Relaxed surfaces of YCu6O8 (Fm-3m)

Miller indices refer to the conventional cell with roughly a = 9.3 Å. A slab's termination, or an adsorbate's site, needn't be the most stable one. Unless it was free, the lattice is the bulk crystal's, which may come from another functional.

A (110) slab (18 Cu, 24 O and 3 Y atoms, net moment 2.6 μB), relaxed in r2SCAN with the first 23 atoms held:
45
Lattice="6.5073 0 0 0 9.2242 0 0 0 25.5919" pbc="T T F"
O 3.254 3.212 10.903
O 3.254 5.878 10.919
Cu 1.627 2.252 11.154
Cu 4.88 2.252 11.154
Cu 1.627 6.864 11.154
Cu 4.88 6.864 11.154
O 0 1.292 11.404
O 0 7.85 11.388
O 1.365 3.218 12.775
O 5.143 3.218 12.775
Cu 0 4.547 12.788
Y 3.254 4.547 12.788
O 1.365 5.877 12.8
O 5.143 5.877 12.8
Cu 0 9.16 12.788
O 0 1.245 14.188
O 0 7.803 14.172
Cu 1.627 2.231 14.422
Cu 4.88 2.231 14.422
Cu 1.627 6.843 14.422
Cu 4.88 6.843 14.422
O 3.254 3.217 14.657
O 3.254 5.883 14.673
O 0 1.77 7.902
O 3.254 3.438 8.124
Cu 1.658 2.491 8.201
Cu 4.85 2.491 8.201
Y 0 9.196 9.489
O 1.949 1.21 9.612
O 4.558 1.21 9.612
Cu 3.254 4.588 9.557
O 1.865 7.874 9.591
O 4.643 7.874 9.591
Cu 3.254 9.093 9.626
Cu 3.254 9.069 15.948
O 1.953 1.181 15.98
O 4.555 1.181 15.98
Cu 3.254 4.54 16.014
O 1.861 7.849 15.974
O 4.646 7.849 15.974
Y 0 9.176 16.09
Cu 1.661 2.461 17.387
Cu 4.846 2.461 17.387
O 3.254 3.421 17.479
O 0 1.737 17.672

A (110) slab (18 Cu, 24 O and 3 Y atoms, net moment 2.6 μB), relaxed in r2SCAN with the first 26 atoms held:
45
Lattice="6.5073 0 0 0 9.2242 0 0 0 25.5919" pbc="T T F"
O 0 1.737 6.67
O 3.254 3.421 6.863
Cu 1.661 2.461 6.955
Cu 4.846 2.461 6.955
Cu 3.254 4.54 8.328
Y 0 9.176 8.252
O 1.953 1.181 8.362
O 4.555 1.181 8.362
O 1.861 7.849 8.368
O 4.646 7.849 8.368
Cu 3.254 9.069 8.394
O 3.254 3.217 9.685
O 3.254 5.883 9.669
Cu 1.627 2.231 9.92
Cu 4.88 2.231 9.92
Cu 1.627 6.843 9.92
Cu 4.88 6.843 9.92
O 0 1.245 10.154
O 0 7.803 10.17
O 1.365 5.877 11.541
O 5.143 5.877 11.541
O 1.365 3.218 11.567
O 5.143 3.218 11.567
Cu 0 4.547 11.554
Y 3.254 4.547 11.554
Cu 0 9.16 11.554
O 0 7.841 12.95
O 0 1.238 12.966
Cu 1.638 2.183 13.119
Cu 4.869 2.183 13.119
Cu 1.628 6.872 13.187
Cu 4.879 6.872 13.187
O 3.254 3.143 13.385
O 3.254 5.864 13.46
O 1.95 1.175 14.688
O 4.557 1.175 14.688
Cu 3.254 9.064 14.705
Cu 3.254 4.523 14.76
O 1.864 7.851 14.763
O 4.644 7.851 14.763
Y 0 9.16 14.872
Cu 1.658 2.439 16.113
Cu 4.85 2.439 16.113
O 3.254 3.375 16.189
O 0 1.725 16.428

A (110) slab with O added as an adsorbate (18 Cu, 25 O and 3 Y atoms, net moment 3.2 μB), relaxed in r2SCAN with the first 26 atoms held:
46
Lattice="6.5073 0 0 0 9.2242 0 0 0 25.5919" pbc="T T F"
O 0 1.737 6.67
O 3.254 3.421 6.863
Cu 1.661 2.461 6.955
Cu 4.846 2.461 6.955
Cu 3.254 4.54 8.328
Y 0 9.176 8.252
O 1.953 1.181 8.362
O 4.555 1.181 8.362
O 1.861 7.849 8.368
O 4.646 7.849 8.368
Cu 3.254 9.069 8.394
O 3.254 3.217 9.685
O 3.254 5.883 9.669
Cu 1.627 2.231 9.92
Cu 4.88 2.231 9.92
Cu 1.627 6.843 9.92
Cu 4.88 6.843 9.92
O 0 1.245 10.154
O 0 7.803 10.17
O 1.365 5.877 11.541
O 5.143 5.877 11.541
O 1.365 3.218 11.567
O 5.143 3.218 11.567
Cu 0 4.547 11.554
Y 3.254 4.547 11.554
Cu 0 9.16 11.554
O 0.012 7.824 12.937
O 6.502 1.238 12.954
Cu 4.876 2.177 13.094
Cu 1.623 2.236 13.175
Cu 1.602 6.878 13.154
Cu 4.859 6.874 13.178
O 3.314 3.123 13.349
O 3.179 5.902 13.426
O 4.526 1.169 14.628
Cu 3.221 9.069 14.638
O 1.936 1.156 14.714
O 1.087 4.032 14.719
Cu 2.924 4.55 14.75
O 1.849 7.837 14.701
O 4.624 7.872 14.721
Y 6.487 9.183 14.878
Cu 1.413 2.667 15.993
Cu 4.695 2.43 16.077
O 3.171 3.41 16.215
O 6.369 1.733 16.362

A (110) slab with O added as an adsorbate (18 Cu, 25 O and 3 Y atoms, net moment 3.8 μB), relaxed in r2SCAN with the first 26 atoms held:
46
Lattice="6.5073 0 0 0 9.2242 0 0 0 25.5919" pbc="T T F"
O 0 1.77 6.652
O 3.254 3.438 6.874
Cu 1.658 2.491 6.951
Cu 4.85 2.491 6.951
Y 0 9.196 8.239
Cu 3.254 4.588 8.307
O 1.865 7.874 8.341
O 4.643 7.874 8.341
O 1.949 1.21 8.362
O 4.558 1.21 8.362
Cu 3.254 9.093 8.376
O 3.254 3.212 9.653
O 3.254 5.878 9.669
Cu 1.627 2.252 9.904
Cu 4.88 2.252 9.904
Cu 1.627 6.864 9.904
Cu 4.88 6.864 9.904
O 0 7.85 10.138
O 0 1.292 10.154
O 1.365 3.218 11.525
O 5.143 3.218 11.525
Cu 0 4.547 11.538
Y 3.254 4.547 11.538
Cu 0 9.16 11.538
O 1.365 5.877 11.55
O 5.143 5.877 11.55
O 6.495 1.217 12.934
O 0.002 7.808 12.911
Cu 4.875 2.16 13.047
Cu 1.614 2.255 13.176
Cu 1.598 6.869 13.158
Cu 4.853 6.864 13.169
O 3.345 3.125 13.326
O 3.187 5.894 13.431
O 4.512 1.146 14.581
O 1.07 3.974 14.621
Cu 3.2 9.054 14.632
O 1.917 1.13 14.723
Cu 2.887 4.535 14.722
O 1.83 7.825 14.715
O 4.606 7.857 14.707
Y 6.472 9.17 14.853
Cu 4.627 2.41 16.016
Cu 1.367 2.652 15.96
O 3.114 3.397 16.208
O 6.312 1.743 16.318

A (110) slab (18 Cu, 24 O and 3 Y atoms, net moment 1 μB), relaxed in r2SCAN with the first 26 atoms held:
45
Lattice="6.5073 0 0 0 9.2242 0 0 0 25.5919" pbc="T T F"
O 0 1.77 6.652
O 3.254 3.438 6.874
Cu 1.658 2.491 6.951
Cu 4.85 2.491 6.951
Y 0 9.196 8.239
Cu 3.254 4.588 8.307
O 1.865 7.874 8.341
O 4.643 7.874 8.341
O 1.949 1.21 8.362
O 4.558 1.21 8.362
Cu 3.254 9.093 8.376
O 3.254 3.212 9.653
O 3.254 5.878 9.669
Cu 1.627 2.252 9.904
Cu 4.88 2.252 9.904
Cu 1.627 6.864 9.904
Cu 4.88 6.864 9.904
O 0 7.85 10.138
O 0 1.292 10.154
O 1.365 3.218 11.525
O 5.143 3.218 11.525
Cu 0 4.547 11.538
Y 3.254 4.547 11.538
Cu 0 9.16 11.538
O 1.365 5.877 11.55
O 5.143 5.877 11.55
O 0.018 1.213 12.936
O 0.026 7.81 12.911
Cu 1.65 2.171 13.097
Cu 4.878 2.163 13.08
Cu 1.624 6.855 13.176
Cu 4.88 6.858 13.18
O 3.269 3.138 13.353
O 3.221 5.85 13.466
O 4.56 1.141 14.645
O 1.955 1.156 14.68
Cu 3.197 4.48 14.733
O 1.857 7.818 14.734
O 4.654 7.83 14.747
Cu 3.252 9.038 14.672
Y 6.504 9.15 14.851
Cu 1.64 2.416 16.099
Cu 4.827 2.416 16.065
O 3.232 3.352 16.186
O 6.489 1.7 16.396

A (110) slab with OH added as an adsorbate (18 Cu, 1 H, 25 O and 3 Y atoms, net moment 2.2 μB), relaxed in r2SCAN with the first 26 atoms held:
47
Lattice="6.5073 0 0 0 9.2242 0 0 0 25.5919" pbc="T T F"
O 0 1.77 6.652
O 3.254 3.438 6.874
Cu 1.658 2.491 6.951
Cu 4.85 2.491 6.951
Y 0 9.196 8.239
Cu 3.254 4.588 8.307
O 1.865 7.874 8.341
O 4.643 7.874 8.341
O 1.949 1.21 8.362
O 4.558 1.21 8.362
Cu 3.254 9.093 8.376
O 3.254 3.212 9.653
O 3.254 5.878 9.669
Cu 1.627 2.252 9.904
Cu 4.88 2.252 9.904
Cu 1.627 6.864 9.904
Cu 4.88 6.864 9.904
O 0 7.85 10.138
O 0 1.292 10.154
O 1.365 3.218 11.525
O 5.143 3.218 11.525
Cu 0 4.547 11.538
Y 3.254 4.547 11.538
Cu 0 9.16 11.538
O 1.365 5.877 11.55
O 5.143 5.877 11.55
O 6.503 1.213 12.941
O 0.006 7.801 12.919
Cu 1.654 2.152 13.091
Cu 4.862 2.161 13.07
Cu 1.61 6.857 13.173
Cu 4.864 6.856 13.181
O 3.276 3.12 13.309
O 3.209 5.884 13.435
O 4.526 1.127 14.621
O 1.942 1.133 14.684
Cu 3.011 4.515 14.737
O 1.845 7.807 14.742
O 4.628 7.832 14.739
Cu 3.227 9.033 14.664
Y 6.496 9.162 14.855
O 1.005 4.439 15.164
H 0.79 5.093 15.838
Cu 4.773 2.409 16.035
Cu 1.504 2.619 15.958
O 3.231 3.353 16.165
O 6.431 1.717 16.322

A (110) slab with OH added as an adsorbate (18 Cu, 1 H, 25 O and 3 Y atoms, net moment 2.4 μB), relaxed in r2SCAN with the first 26 atoms held:
47
Lattice="6.5073 0 0 0 9.2242 0 0 0 25.5919" pbc="T T F"
O 0 1.737 6.67
O 3.254 3.421 6.863
Cu 1.661 2.461 6.955
Cu 4.846 2.461 6.955
Cu 3.254 4.54 8.328
Y 0 9.176 8.252
O 1.953 1.181 8.362
O 4.555 1.181 8.362
O 1.861 7.849 8.368
O 4.646 7.849 8.368
Cu 3.254 9.069 8.394
O 3.254 3.217 9.685
O 3.254 5.883 9.669
Cu 1.627 2.231 9.92
Cu 4.88 2.231 9.92
Cu 1.627 6.843 9.92
Cu 4.88 6.843 9.92
O 0 1.245 10.154
O 0 7.803 10.17
O 1.365 5.877 11.541
O 5.143 5.877 11.541
O 1.365 3.218 11.567
O 5.143 3.218 11.567
Cu 0 4.547 11.554
Y 3.254 4.547 11.554
Cu 0 9.16 11.554
O 0.029 7.826 12.942
O 6.494 1.243 12.954
Cu 1.651 2.17 13.119
Cu 4.861 2.181 13.104
Cu 1.611 6.869 13.167
Cu 4.867 6.871 13.186
O 3.276 3.131 13.353
O 3.189 5.891 13.429
O 4.536 1.155 14.642
O 1.944 1.152 14.694
O 1.862 7.82 14.732
O 4.63 7.863 14.748
Cu 3.234 9.059 14.667
Cu 3.017 4.555 14.766
Y 6.501 9.18 14.868
O 1.018 4.439 15.218
H 0.785 5.08 15.899
Cu 1.507 2.63 15.998
Cu 4.778 2.421 16.069
O 3.242 3.369 16.178
O 6.437 1.716 16.35

A (110) slab with OH added as an adsorbate (18 Cu, 1 H, 25 O and 3 Y atoms, net moment 3.2 μB), relaxed in r2SCAN with the first 26 atoms held:
47
Lattice="6.5073 0 0 0 9.2242 0 0 0 25.5919" pbc="T T F"
O 0 1.77 6.652
O 3.254 3.438 6.874
Cu 1.658 2.491 6.951
Cu 4.85 2.491 6.951
Y 0 9.196 8.239
Cu 3.254 4.588 8.307
O 1.865 7.874 8.341
O 4.643 7.874 8.341
O 1.949 1.21 8.362
O 4.558 1.21 8.362
Cu 3.254 9.093 8.376
O 3.254 3.212 9.653
O 3.254 5.878 9.669
Cu 1.627 2.252 9.904
Cu 4.88 2.252 9.904
Cu 1.627 6.864 9.904
Cu 4.88 6.864 9.904
O 0 7.85 10.138
O 0 1.292 10.154
O 1.365 3.218 11.525
O 5.143 3.218 11.525
Cu 0 4.547 11.538
Y 3.254 4.547 11.538
Cu 0 9.16 11.538
O 1.365 5.877 11.55
O 5.143 5.877 11.55
O 6.495 7.798 12.917
O 0.008 1.201 12.965
Cu 1.623 2.188 13.142
Cu 4.881 2.171 13.103
Cu 1.63 6.864 13.177
Cu 4.86 6.864 13.173
O 3.254 3.127 13.314
O 3.25 5.846 13.472
O 4.548 1.174 14.698
Cu 3.244 4.445 14.709
O 1.864 7.877 14.723
O 4.603 7.872 14.714
Cu 3.233 9.102 14.74
O 1.923 1.228 14.815
Y 6.499 9.127 14.843
Cu 4.823 2.392 16.138
Cu 1.544 2.502 16.153
O 3.236 3.334 16.172
O 6.46 1.616 16.372
O 0.878 3.878 17.09
H 1.65 4.407 17.331
